Relaxed structures from a DFT study of one Kr atom in amorphous HfSiO4

They can include metastable forms, forms that only their symmetry keeps from distorting, and reference structures, such as a clean host or a free molecule. Many lattices were held, and may come from another functional. Learned potentials proposed many of the starting structures, and made any amorphous part.

A cell of the film with one added Kr (18 Hf, 1 Kr, 72 O and 18 Si atoms), relaxed in r2SCAN+rVV10:
109
Lattice="11.5174 -0.1137 0.3405 -0.1137 11.4599 0.1998 0.3405 0.1998 11.2879" pbc="T T T"
O 0.665 8.419 0.95
O 4.44 11.408 1.203
Hf 1.209 1.513 1.287
O 8.55 2.236 1.328
O 9.603 9.014 1.262
O 8.189 11.261 1.263
O 0.976 3.486 1.393
O 11.102 0.359 1.482
Si 8.501 3.903 1.504
Si 10.685 7.786 1.456
O 10.019 4.273 1.893
O 7.477 6.992 1.949
Kr 4.685 2.953 2.095
O 3.362 9.228 2.089
O 2.496 6.279 2.166
Hf 7.671 9.21 2.194
Si 4.418 10.369 2.442
Hf 1.855 8.146 2.481
O 5.862 9.717 2.645
Hf 9.602 0.593 2.695
Si 11.291 3.71 2.742
O 7.518 4.178 2.767
O 2.067 0.967 2.919
O 10.544 7.085 2.913
O 4.973 6.296 3.252
Si 3.408 5.939 3.446
O 10.941 2.26 3.453
Hf 6.894 6.237 3.73
O 8.186 10.692 3.716
O 0.936 9.362 3.753
O 4.065 11.126 3.846
O 11.468 4.837 3.889
O 7.808 8.18 4.072
Si 2.962 0.609 4.194
O 8.678 1.671 4.225
O 2.999 4.621 4.249
Si 10.404 6.051 4.187
O 8.864 5.551 4.384
O 2.854 7.256 4.389
O 10.809 11.321 4.648
Hf 7.879 3.558 4.802
O 6.272 4.709 4.901
Si 0.439 10.362 4.872
Hf 7.295 0.225 5.032
O 3.597 1.862 4.957
O 6.517 2.094 5.314
O 1.765 11.264 5.433
O 10.922 6.765 5.511
Hf 10.582 1.579 5.621
Si 7.585 8.337 5.681
O 0.871 2.337 5.795
O 3.935 9.105 5.83
O 9.755 3.476 5.851
Hf 2.511 3.609 5.881
O 6.703 7 5.88
Si 3.162 7.68 5.926
O 6.553 9.601 5.983
O 8.68 0.194 6.35
O 5.227 11.484 6.338
O 11.336 9.421 6.472
O 4.49 3.935 6.605
O 8.832 8.602 6.625
Hf 4.979 1.979 6.714
O 1.753 7.708 6.728
Si 5.05 9.914 6.665
Hf 5.821 5.394 6.83
O 4.044 6.627 6.811
O 7.728 4.327 6.888
O 1.785 4.936 7.058
O 11.061 0.333 7.196
Si 9.288 4.135 7.307
Hf 11.267 7.451 7.305
O 3.058 2.014 7.4
Hf 1.478 0.853 7.478
Hf 9.647 10.245 7.62
O 9.898 5.518 7.905
O 6.298 2.248 8.169
O 4.788 9.693 8.224
O 9.71 2.875 8.253
Hf 2.402 6.294 8.412
O 2.275 10.676 8.363
O 5.992 5.551 8.793
O 0.419 6.571 8.77
O 10.484 8.66 8.774
O 0.565 1.942 8.852
O 2.903 8.106 9.115
Si 3.331 9.636 9.066
O 8.778 10.457 9.37
Si 10.673 2.506 9.546
O 3.481 5.207 9.634
Si 5.985 2.137 9.739
O 4.889 0.958 9.795
O 8.58 7.08 9.862
Si 5.033 5.061 10.026
Hf 10.259 5.764 9.991
O 5.403 3.51 10.343
O 10.819 3.914 10.331
O 9.835 1.421 10.404
Hf 9.298 8.933 10.463
O 3.644 10.164 10.564
O 7.232 1.686 10.665
Si 4.026 0.193 10.916
O 2.673 1.022 11.157
O 5.487 5.993 11.281
Si 8.585 1.305 11.394
Hf 7.273 6.76 11.377
O 8.452 4.989 11.48
O 10.598 7.099 11.463
O 7.52 8.847 11.453

A cell of the film with one added Kr (18 Hf, 1 Kr, 72 O and 18 Si atoms), relaxed in r2SCAN+rVV10:
109
Lattice="11.5174 -0.1137 0.3405 -0.1137 11.4599 0.1998 0.3405 0.1998 11.2879" pbc="T T T"
O 2.256 0.284 0.139
O 0.672 8.384 0.942
O 4.595 11.349 1.24
Hf 1.206 1.457 1.28
O 8.504 2.226 1.323
O 9.634 8.991 1.269
O 8.15 11.239 1.295
O 11.037 0.442 1.456
Si 8.492 3.89 1.507
Si 10.696 7.741 1.461
O 1.007 3.442 1.605
O 10.014 4.21 1.936
O 7.513 6.997 1.957
O 2.484 6.259 2.123
O 3.387 9.216 2.068
Hf 7.695 9.198 2.211
Hf 1.873 8.138 2.459
Si 4.463 10.318 2.483
Hf 9.567 0.586 2.719
O 7.462 4.174 2.734
Si 11.263 3.669 2.845
O 5.875 9.62 2.751
O 10.551 7.054 2.927
O 2.021 0.975 2.956
O 4.96 6.279 3.199
Si 3.4 5.899 3.394
O 10.852 2.239 3.548
Hf 6.872 6.233 3.713
O 0.956 9.364 3.732
O 8.186 10.662 3.738
O 4.051 11.116 3.846
O 11.425 4.816 3.971
O 7.87 8.145 4.076
Si 2.948 0.597 4.194
O 8.576 1.659 4.183
O 3.017 4.578 4.203
Si 10.361 6.037 4.207
O 2.832 7.218 4.344
O 8.822 5.522 4.368
O 10.784 11.303 4.622
Hf 7.827 3.543 4.78
Si 0.417 10.353 4.845
O 6.229 4.712 4.886
Hf 7.26 0.218 5.026
O 3.593 1.847 4.953
O 6.478 2.086 5.347
O 1.748 11.247 5.441
O 10.836 6.758 5.541
Hf 10.549 1.574 5.623
Si 7.59 8.317 5.669
O 3.918 9.102 5.747
O 0.84 2.332 5.787
O 9.699 3.456 5.833
O 6.676 6.996 5.849
Hf 2.491 3.593 5.851
Si 3.148 7.68 5.863
O 6.551 9.59 5.919
O 8.657 0.202 6.336
O 5.204 11.462 6.338
O 11.303 9.392 6.425
O 4.474 3.923 6.62
Si 5.048 9.879 6.596
Hf 4.945 1.963 6.727
O 1.739 7.71 6.676
O 8.799 8.572 6.666
Hf 5.804 5.39 6.812
O 4.033 6.646 6.765
O 7.666 4.264 6.861
O 1.797 4.925 7.042
O 11.061 0.271 7.132
Si 9.22 4.078 7.302
Hf 11.245 7.471 7.302
Hf 1.47 0.791 7.426
O 3.001 2.02 7.381
Hf 9.616 10.239 7.602
O 9.827 5.439 7.937
O 4.832 9.579 8.143
O 6.188 2.178 8.249
O 9.635 2.774 8.197
Hf 2.403 6.353 8.337
O 2.388 10.719 8.388
O 0.395 6.552 8.729
O 0.433 1.78 8.79
O 6.21 5.589 8.752
O 10.542 8.726 8.774
Si 3.418 9.624 9.044
O 2.838 8.149 9.093
O 3.7 5.409 9.439
O 8.753 10.444 9.352
Si 10.58 2.412 9.502
Si 5.898 2.173 9.828
O 8.655 7.118 9.853
O 4.668 1.148 9.987
Si 5.195 5.18 9.959
Hf 10.26 5.714 9.988
Kr 2.345 3.23 10.303
O 10.78 3.83 10.26
O 9.72 1.376 10.389
O 5.484 3.633 10.384
Hf 9.353 8.964 10.46
O 3.939 10.082 10.503
O 7.126 1.63 10.728
O 5.549 6.122 11.228
Si 3.964 11.521 11.218
Si 8.507 1.281 11.423
Hf 7.355 6.8 11.372
O 8.5 4.994 11.474
O 10.623 7.032 11.483
O 7.571 8.868 11.461

A cell of the film with one added Kr (18 Hf, 1 Kr, 72 O and 18 Si atoms), relaxed in r2SCAN+rVV10:
109
Lattice="11.5174 -0.1137 0.3405 -0.1137 11.4599 0.1998 0.3405 0.1998 11.2879" pbc="T T T"
O 4.545 0.048 1.007
O 0.649 8.37 1.024
O 8.225 11.264 1.239
Hf 1.221 1.558 1.317
O 8.563 2.235 1.331
O 9.579 8.987 1.309
O 0.952 3.523 1.388
O 11.132 0.375 1.539
Si 8.478 3.903 1.513
Si 10.657 7.761 1.49
O 9.988 4.279 1.931
O 7.471 6.986 1.935
O 3.326 9.33 2.064
O 2.506 6.299 2.168
Hf 7.66 9.212 2.172
Si 4.42 10.435 2.423
Hf 1.891 8.168 2.51
O 5.845 9.741 2.577
Hf 9.592 0.601 2.703
Si 11.276 3.722 2.756
O 7.473 4.159 2.765
O 2.145 1.046 2.918
O 10.474 7.054 2.925
O 4.983 6.291 3.223
Si 3.424 5.933 3.434
O 10.96 2.265 3.466
Hf 6.889 6.234 3.717
O 8.159 10.713 3.709
O 0.95 9.366 3.776
O 11.467 4.841 3.907
O 4.113 11.166 3.856
O 7.773 8.184 4.031
Si 3.007 0.649 4.204
O 8.676 1.69 4.219
O 3.026 4.6 4.212
Si 10.384 6.039 4.199
O 8.845 5.538 4.393
O 2.897 7.259 4.396
O 10.814 11.323 4.662
Hf 7.873 3.573 4.809
O 6.271 4.728 4.919
Si 0.457 10.377 4.885
Hf 7.298 0.252 5.048
O 3.639 1.888 4.987
O 6.531 2.116 5.369
O 1.785 11.299 5.414
O 10.908 6.773 5.505
Hf 10.591 1.587 5.629
Si 7.564 8.37 5.633
O 0.891 2.353 5.798
O 9.765 3.487 5.836
O 3.94 9.142 5.841
Hf 2.527 3.646 5.882
O 6.702 7.028 5.877
Si 3.196 7.702 5.933
O 6.538 9.64 5.916
O 5.358 0.059 6.21
O 8.703 0.222 6.348
O 8.823 8.675 6.532
O 11.377 9.426 6.493
O 4.5 3.977 6.608
O 1.787 7.733 6.728
Si 5.072 9.937 6.669
Hf 4.987 2.02 6.766
O 4.082 6.663 6.83
O 7.756 4.364 6.893
Hf 5.849 5.417 6.854
O 1.808 5.005 7.03
O 11.089 0.332 7.19
Si 9.314 4.151 7.294
Hf 11.305 7.425 7.293
Hf 1.515 0.885 7.441
O 3.054 2.099 7.414
Hf 9.66 10.234 7.586
O 9.95 5.522 7.889
O 6.286 2.385 8.223
O 9.73 2.88 8.229
O 4.911 9.633 8.231
O 2.489 10.752 8.23
Hf 2.434 6.335 8.419
O 10.387 8.559 8.693
O 0.59 1.989 8.813
O 5.995 5.524 8.829
O 0.457 6.59 8.786
Si 3.433 9.672 9.029
O 2.923 8.165 9.107
O 8.782 10.441 9.333
Si 10.694 2.531 9.525
O 3.481 5.215 9.642
O 4.882 1.033 9.789
Si 5.988 2.208 9.79
O 8.581 7.061 9.862
Hf 10.276 5.789 9.979
Si 5.025 5.079 10.071
Kr 0.309 10.559 10.247
O 10.819 3.935 10.319
O 9.858 1.446 10.392
Hf 9.305 8.933 10.442
O 5.403 3.544 10.484
O 3.679 10.227 10.536
O 7.248 1.699 10.666
Si 4.028 0.257 10.911
O 2.652 1.051 11.156
O 5.457 6.058 11.293
Si 8.608 1.318 11.384
Hf 7.271 6.76 11.369
O 7.533 8.848 11.432
O 8.44 4.982 11.486
O 10.607 7.113 11.458

A cell of the film with one added Kr (18 Hf, 1 Kr, 72 O and 18 Si atoms), relaxed in r2SCAN+rVV10:
109
Lattice="11.6699 0.1349 -0.0654 0.1347 11.7919 0.1123 -0.0658 0.1134 11.0228" pbc="T T T"
Si 9.685 0.122 0.224
O 2.836 3.041 0.343
O 7.592 3.051 0.289
O 3.226 7.412 0.309
Hf 6.394 11.012 0.473
Kr 2.065 11.583 0.635
Hf 5.744 2.362 0.662
O 1.724 5.3 0.786
O 10.322 10.443 0.758
Hf 9.265 8.797 1.037
Hf 10.21 3.209 1.156
O 9.816 1.26 1.336
O 9.956 5.209 1.301
O 0.459 3.069 1.478
Si 1.881 3.819 1.457
Si 6.718 6.168 1.47
O 5.174 9.636 1.477
O 7.767 7.416 1.715
O 7.753 9.988 1.793
O 4.978 3.68 1.896
O 6.153 0.859 2.028
Hf 3.837 8.257 1.973
O 5.45 6.953 2.124
O 10.48 7.741 2.139
O 7.199 4.954 2.43
Si 10.425 6.18 2.488
O 2.189 8.95 2.775
O 2.625 3.857 2.89
Hf 6.622 8.723 2.949
O 9.258 3.26 3.037
O 0.176 5.56 3.165
Si 4.218 3.843 3.332
Si 8.323 4.56 3.48
O 9.291 5.876 3.715
Hf 5.664 0.851 3.98
O 4.767 8.335 3.951
Si 2.11 9.955 4.028
O 3.388 10.945 4.005
O 4.637 2.502 4.141
O 4.6 5.147 4.21
O 0.56 10.378 4.225
O 6.265 10.529 4.174
O 8.041 8.708 4.366
O 7.502 0.926 4.716
Si 0.537 5.996 4.689
O 1.878 6.899 4.72
O 7.769 3.809 4.81
O 9.996 11.851 4.836
Hf 9.237 2.133 4.939
O 11.14 2.604 5.041
O 11.031 7.064 5.18
Hf 8.227 10.653 5.157
Si 11.117 10.717 5.33
O 7.314 6.316 5.361
Hf 4.65 9.923 5.41
O 0.911 4.684 5.525
Hf 5.297 6.461 5.539
O 2.624 9.195 5.494
O 9.986 9.544 5.623
Hf 9.159 7.394 5.684
O 4.79 0.205 5.752
Si 0.481 3.252 6.095
Si 2.355 7.651 6.065
O 5.834 8.441 6.192
O 1.811 2.322 6.341
O 3.686 6.994 6.606
Hf 7.792 4.688 6.716
O 0.271 10.844 6.733
O 8.993 2.966 6.754
O 9.301 5.81 6.874
O 7.528 10.631 6.956
O 5.776 5.238 7.153
O 1.279 7.775 7.22
Si 4.699 0.152 7.395
O 9.651 0.571 7.488
O 11.487 3.591 7.493
O 4.722 10.284 7.568
O 8.237 8.179 7.668
Si 2.042 1.758 7.839
O 3.272 0.718 7.892
O 6.016 0.78 8.032
Hf 6.314 8.985 8.076
O 10.698 7.811 8.313
O 0.655 1.095 8.419
Hf 10.284 2.301 8.35
Hf 11.397 11.198 8.544
Hf 7.97 11.835 8.646
Si 0.599 7.967 8.653
O 2.498 3.027 8.76
Si 9.357 8.557 8.8
O 9.568 10.184 8.824
O 7.496 4.557 8.904
O 8.162 2.051 8.959
O 5.553 7.446 8.978
Hf 5.609 5.524 9.215
O 0.734 9.466 9.228
O 6.707 10.28 9.634
O 1.179 6.864 9.677
Si 8.137 3.393 9.845
O 3.364 5.34 9.81
O 10.472 0.719 9.928
O 4.958 3.493 9.898
Si 3.341 3.653 9.942
O 9.78 3.53 10.087
O 8.939 8.121 10.288
O 5.118 0.819 10.735
Si 2.313 6.351 10.672
O 8.183 11.909 10.827
O 6.381 5.779 11.021

A cell of the film with one added Kr (18 Hf, 1 Kr, 72 O and 18 Si atoms), relaxed in r2SCAN+rVV10:
109
Lattice="11.6699 0.1349 -0.0654 0.1347 11.7919 0.1123 -0.0658 0.1134 11.0228" pbc="T T T"
O 3.242 7.409 0.25
Si 9.796 11.803 0.322
O 7.399 2.982 0.374
O 3.069 3.063 0.5
Hf 6.365 11.067 0.472
O 1.701 5.279 0.66
O 10.248 10.312 0.727
Hf 5.569 2.41 0.916
Hf 9.173 8.655 1.011
O 9.854 1.153 1.319
Hf 10.283 3.1 1.281
O 0.559 3.074 1.44
Si 1.944 3.883 1.444
O 9.95 5.081 1.375
O 5.148 9.657 1.429
O 5.063 4.508 1.597
Si 6.553 5.938 1.552
O 7.701 9.896 1.71
O 7.698 7.264 1.809
Hf 3.828 8.266 1.92
O 6.355 0.739 1.974
O 5.388 6.947 2.135
O 10.462 7.641 2.081
O 7.258 4.827 2.544
Si 10.429 6.105 2.509
O 2.113 8.761 2.739
O 2.74 4.114 2.837
Hf 6.609 8.65 2.889
Si 4.37 4.159 3.043
O 4.913 2.572 3.118
O 9.349 3.15 3.172
O 0.199 5.506 3.182
Kr 1.554 1.321 3.606
Si 8.41 4.463 3.572
O 9.34 5.811 3.781
Hf 5.792 0.868 3.887
O 4.764 8.37 3.902
O 3.314 10.764 3.901
Si 2.05 9.754 3.997
O 6.266 10.592 4.12
O 0.5 10.166 4.204
O 4.759 5.064 4.3
O 8.015 8.723 4.344
Si 0.515 6.037 4.687
O 1.932 6.807 4.731
O 7.522 0.949 4.76
O 10.01 11.816 4.805
O 7.863 3.778 4.947
O 11.046 7.213 5.047
Hf 8.225 10.639 5.13
Hf 9.27 2.076 5.208
O 11.12 2.648 5.339
Hf 4.625 9.956 5.288
Si 11.101 10.658 5.305
O 7.343 6.329 5.415
O 2.635 9.101 5.482
O 4.697 0.377 5.58
Hf 5.339 6.44 5.645
Hf 9.172 7.412 5.642
O 0.716 4.813 5.695
O 9.944 9.536 5.677
Si 2.373 7.572 6.086
O 5.75 8.443 6.16
Si 0.421 3.398 6.349
O 1.819 2.56 6.52
O 3.668 6.89 6.673
O 0.278 10.874 6.67
Hf 7.87 4.748 6.821
O 9.398 5.87 6.867
O 7.494 10.65 6.91
O 8.999 3.04 6.958
Si 4.676 0.245 7.241
O 5.839 5.24 7.224
O 1.232 7.756 7.173
O 9.609 0.658 7.409
O 4.722 10.382 7.4
O 8.186 8.2 7.616
O 3.261 0.767 7.811
O 11.471 3.682 7.771
O 5.994 0.86 7.894
Si 2.029 1.792 7.926
Hf 6.265 9.027 8.028
O 10.669 7.846 8.316
O 0.637 1.08 8.421
Hf 10.252 2.31 8.492
Hf 11.362 11.195 8.471
Si 0.578 7.984 8.613
Hf 7.902 11.856 8.616
Si 9.302 8.579 8.751
O 9.523 10.209 8.752
O 2.477 2.934 8.995
O 7.531 4.527 8.979
O 5.545 7.482 8.95
O 8.12 2.01 9.054
O 0.727 9.493 9.162
Hf 5.664 5.554 9.291
O 1.198 6.888 9.615
O 6.598 10.379 9.552
O 3.4 5.329 9.788
O 10.452 0.636 9.911
Si 8.04 3.332 9.976
O 5.038 3.519 9.954
Si 3.436 3.654 10.015
O 8.831 8.125 10.215
O 9.69 3.428 10.267
Si 2.331 6.359 10.597
O 8.168 11.843 10.798
O 5.032 0.932 10.866
O 6.554 5.859 10.996

A cell of the film with one added Kr (18 Hf, 1 Kr, 72 O and 18 Si atoms), relaxed in r2SCAN+rVV10:
109
Lattice="11.6699 0.1349 -0.0654 0.1347 11.7919 0.1123 -0.0658 0.1134 11.0228" pbc="T T T"
O 6.379 5.619 0.032
Si 9.627 0.157 0.221
O 2.803 2.998 0.301
O 7.593 3.035 0.297
O 3.351 7.284 0.314
Hf 6.361 10.957 0.497
O 1.681 5.28 0.598
Hf 5.755 2.291 0.688
Kr 0.555 8.382 0.701
O 10.193 10.496 0.847
Hf 9.213 8.794 1.092
Hf 10.157 3.263 1.157
O 9.803 1.32 1.295
O 9.86 5.267 1.343
O 0.412 3.122 1.435
Si 1.846 3.839 1.364
Si 6.679 6.122 1.495
O 5.172 9.536 1.489
O 7.695 7.397 1.69
O 7.708 9.96 1.841
O 4.968 3.608 1.901
Hf 3.853 8.173 2.002
O 6.139 0.794 2.058
O 5.435 6.867 2.235
O 7.174 4.909 2.441
O 10.204 7.772 2.441
Si 10.303 6.183 2.584
O 2.342 9.168 2.742
O 2.595 3.934 2.795
Hf 6.607 8.668 3.003
O 9.206 3.222 3.054
O 0.117 5.592 3.125
Si 4.163 3.794 3.312
Si 8.251 4.489 3.52
O 9.235 5.776 3.821
Hf 5.538 0.762 3.987
O 4.749 8.295 4.005
Si 2.209 10.152 4.001
O 3.521 11.102 4.047
O 4.496 2.416 4.103
O 4.561 5.065 4.239
O 0.635 10.522 4.159
O 6.254 10.463 4.214
O 8.02 8.67 4.416
O 1.846 6.941 4.594
O 7.43 0.881 4.712
Si 0.534 5.976 4.651
O 7.671 3.736 4.831
O 9.967 11.859 4.762
Hf 9.18 2.091 4.947
O 11.089 2.602 5.032
O 11.012 6.978 5.209
Hf 8.223 10.64 5.16
Si 11.135 10.765 5.24
O 0.954 4.646 5.449
O 7.267 6.275 5.364
O 2.634 9.284 5.426
Hf 5.255 6.416 5.536
O 10.04 9.557 5.536
Hf 4.694 9.863 5.494
Hf 9.142 7.345 5.681
O 4.853 0.145 5.846
Si 2.317 7.723 5.928
Si 0.467 3.236 6.059
O 5.878 8.394 6.236
O 1.778 2.274 6.314
O 3.635 7.087 6.523
O 0.266 10.949 6.645
Hf 7.741 4.657 6.72
O 8.97 2.965 6.757
O 9.245 5.784 6.898
O 1.165 7.84 7.006
O 7.552 10.607 6.98
O 5.715 5.201 7.155
O 9.632 0.58 7.447
O 11.48 3.599 7.459
O 4.746 10.218 7.645
Si 4.838 11.882 7.587
O 8.317 8.161 7.683
Si 2.038 1.723 7.812
O 3.246 0.653 7.888
O 6.003 0.726 8.142
Hf 6.381 8.937 8.111
Hf 10.269 2.316 8.329
O 0.643 1.109 8.433
O 10.78 7.767 8.44
Si 0.687 7.997 8.522
Hf 11.397 11.219 8.461
O 2.541 2.991 8.705
Hf 7.985 11.811 8.67
Si 9.418 8.529 8.843
O 9.62 10.159 8.83
O 7.473 4.533 8.907
O 8.159 2.039 8.953
O 5.595 7.396 8.98
O 0.847 9.523 9.014
Hf 5.604 5.478 9.227
O 1.487 6.91 9.407
O 6.744 10.228 9.672
Si 8.123 3.373 9.847
O 3.448 5.25 9.762
O 10.412 0.679 9.895
O 4.991 3.386 9.908
Si 3.38 3.563 9.917
O 9.764 3.544 10.075
O 8.94 8.125 10.322
Si 2.414 6.314 10.557
O 5.039 0.747 10.803
O 8.115 11.946 10.85

A cell of the film with one added Kr (18 Hf, 1 Kr, 72 O and 18 Si atoms), relaxed in r2SCAN+rVV10:
109
Lattice="11.6699 0.1349 -0.0654 0.1347 11.7919 0.1123 -0.0658 0.1134 11.0228" pbc="T T T"
O 6.363 5.683 0.039
Si 9.651 0.12 0.252
O 7.253 2.922 0.258
O 2.955 3.051 0.32
O 3.435 7.287 0.452
Hf 6.36 11.014 0.515
Hf 5.429 2.302 0.651
O 1.749 5.289 0.707
O 10.306 10.434 0.742
Hf 9.272 8.782 1.044
Hf 10.263 3.14 1.244
O 9.824 1.205 1.415
O 0.536 3.03 1.408
Si 1.929 3.825 1.418
O 9.997 5.143 1.361
Si 6.715 6.164 1.501
O 5.197 9.597 1.533
O 7.778 7.41 1.689
O 7.763 9.977 1.815
O 5.988 0.814 2.023
O 4.984 3.69 1.982
O 10.493 7.712 2.133
Hf 3.865 8.255 2.087
O 5.511 6.941 2.273
O 7.24 4.938 2.409
Si 10.449 6.158 2.515
O 2.223 9.107 2.747
O 2.619 3.886 2.872
Hf 6.66 8.713 2.979
O 9.227 3.228 3.061
O 0.212 5.575 3.198
Si 4.196 3.838 3.392
Si 8.329 4.555 3.489
O 9.316 5.86 3.74
Hf 5.546 0.798 3.986
O 4.763 8.321 4.025
Si 2.166 10.123 3.995
O 3.501 11.048 3.987
O 4.547 2.469 4.187
O 6.269 10.496 4.21
O 0.616 10.556 4.212
O 4.562 5.13 4.295
O 8.093 8.713 4.368
O 7.437 0.922 4.678
Si 0.565 5.989 4.731
O 7.747 3.837 4.824
O 1.891 6.926 4.75
O 9.97 11.89 4.832
O 11.09 2.625 4.948
Hf 9.173 2.132 4.958
O 11.056 7.04 5.245
Hf 8.226 10.674 5.159
Si 11.134 10.789 5.305
O 7.332 6.34 5.355
O 2.618 9.306 5.442
O 0.939 4.653 5.539
Hf 5.324 6.496 5.529
Hf 4.685 9.887 5.482
O 10.034 9.581 5.574
Hf 9.179 7.417 5.702
O 4.793 0.163 5.825
Si 0.444 3.203 6.034
Si 2.378 7.767 6.035
O 5.968 8.479 6.2
O 1.752 2.244 6.307
O 3.757 7.205 6.564
Hf 7.779 4.712 6.733
O 0.258 10.92 6.727
O 8.943 2.992 6.766
O 9.281 5.844 6.92
O 7.55 10.661 6.972
O 5.774 5.274 7.154
O 1.357 7.91 7.231
O 11.419 3.497 7.413
O 9.631 0.63 7.482
O 4.713 10.237 7.63
Si 4.794 11.905 7.575
O 8.341 8.228 7.673
Si 1.995 1.75 7.829
O 3.23 0.715 7.916
O 5.962 0.734 8.12
Hf 6.373 8.986 8.103
Hf 10.187 2.325 8.388
O 10.861 8.069 8.358
O 0.629 1.133 8.485
Hf 11.388 11.281 8.541
O 2.415 3.069 8.712
Si 0.771 8.21 8.685
Hf 7.942 11.829 8.68
Si 9.432 8.64 8.82
O 8.06 2.04 8.909
O 9.558 10.268 8.879
O 7.477 4.531 8.952
O 5.61 7.439 8.969
Hf 5.625 5.518 9.227
O 0.917 9.707 9.233
Kr 11.073 5.458 9.482
O 3.363 5.363 9.743
O 1.454 7.212 9.743
O 6.735 10.261 9.673
O 4.915 3.47 9.785
Si 3.316 3.684 9.85
O 10.415 0.747 9.947
Si 7.957 3.288 9.915
O 9.567 3.331 10.291
O 9.009 8.12 10.278
O 4.945 0.694 10.743
Si 2.427 6.398 10.693
O 8.141 11.946 10.876

A cell of the film with one added Kr (18 Hf, 1 Kr, 72 O and 18 Si atoms), relaxed in r2SCAN+rVV10:
109
Lattice="11.9162 0.0882 -0.0475 0.099 10.9566 -0.0227 -0.0435 -0.0213 11.7069" pbc="T T T"
Hf 5.632 10.263 0.222
O 1.729 7.498 0.339
Hf 0.026 0.452 0.418
O 11.099 2.444 0.441
O 3.616 10.565 0.533
O 5.976 4.725 0.985
O 9.904 4.901 1.009
O 10.179 10.796 0.996
Hf 3.533 7.95 1.059
O 6.08 0.834 1.367
O 8.382 8.436 1.393
O 8.424 2.049 1.494
Kr 2.417 3.517 1.692
O 5.508 9.014 1.816
O 1.287 0.413 1.901
O 4.161 6.376 1.949
Si 2.886 10.766 1.989
Hf 10.124 3.329 2.205
Si 7.26 1.227 2.343
Si 5.534 5.581 2.289
O 2.773 9.168 2.524
Si 9.88 10.845 2.62
O 6.709 6.614 2.673
O 8.227 10.823 2.823
Hf 7.122 8.47 2.913
O 10.492 1.311 3.086
O 3.665 0.375 3.215
O 10.517 9.611 3.437
O 5.289 4.602 3.549
O 6.812 2.024 3.647
O 11.557 3.711 3.576
O 8.846 3.707 3.659
Hf 3.842 9.632 4.351
Si 7.831 2.882 4.588
O 5.74 9.142 4.583
Hf 11.638 1.972 4.826
O 8.055 8.33 4.805
O 0.758 8.613 4.76
O 9.816 6.381 4.917
Si 11.316 9.538 4.888
O 1.125 6.027 4.982
O 3.21 7.836 5.031
Si 5.671 4.854 5.105
Hf 11.343 5.175 5.209
O 11.499 0.083 5.34
O 8.714 1.75 5.406
O 1.587 1.902 5.42
O 6.063 6.377 5.376
Si 1.703 7.462 5.442
O 6.945 3.885 5.474
Si 9.235 7.647 5.716
O 3.15 10.625 5.861
O 4.408 4.516 6.044
O 10.373 8.766 5.973
O 10.893 3.298 6.09
Hf 6.433 8.076 6.204
Si 2.639 1.141 6.398
O 3.957 2.042 6.595
Si 8.702 1.272 6.968
O 11.187 5.582 7.134
O 8.299 7.436 7.081
O 1.544 7.562 7.072
O 7.5 0.263 7.247
Si 4.388 3.44 7.248
O 10.046 0.539 7.504
O 5.891 9.384 7.687
O 8.737 2.666 7.793
O 2.082 0.946 7.915
O 5.842 3.261 7.874
Hf 10.363 4.049 8.002
O 5.761 6.949 8.054
O 3.376 3.988 8.399
O 8.532 4.91 8.475
Si 1.933 7.645 8.599
O 11.723 2.795 8.728
O 0.1 10.122 8.656
Si 10.503 10.7 8.835
Hf 7.531 6.533 8.938
O 2.841 9.031 8.905
O 3.09 6.561 9.044
Hf 7.251 10.365 9.009
Hf 7.249 3.295 9.189
Hf 4.867 8.409 9.193
O 9.317 9.632 9.218
Hf 1.756 10.803 9.38
Si 3.044 4.991 9.611
O 0.696 7.582 9.612
O 7.654 1.306 9.68
O 7.197 8.331 9.887
O 5.374 10.358 9.91
O 6.505 5.19 10.069
O 1.625 4.601 10.226
O 10.738 4.715 10.154
O 10.429 0.668 10.257
Hf 0.302 3.21 10.523
O 1.22 1.334 10.746
O 5.85 2.895 10.714
O 8.786 6.405 10.755
O 8.658 3.469 10.855
O 4.067 4.971 10.857
Si 0.517 8.138 11.143
Si 5.55 4.393 11.159
Si 9.455 4.926 11.153
O 4.664 8.213 11.173
O 0.901 9.76 11.151
Hf 8.793 1.304 11.3
Hf 8.917 8.506 11.274
O 7.785 10.418 11.303
O 10.877 8.168 11.478
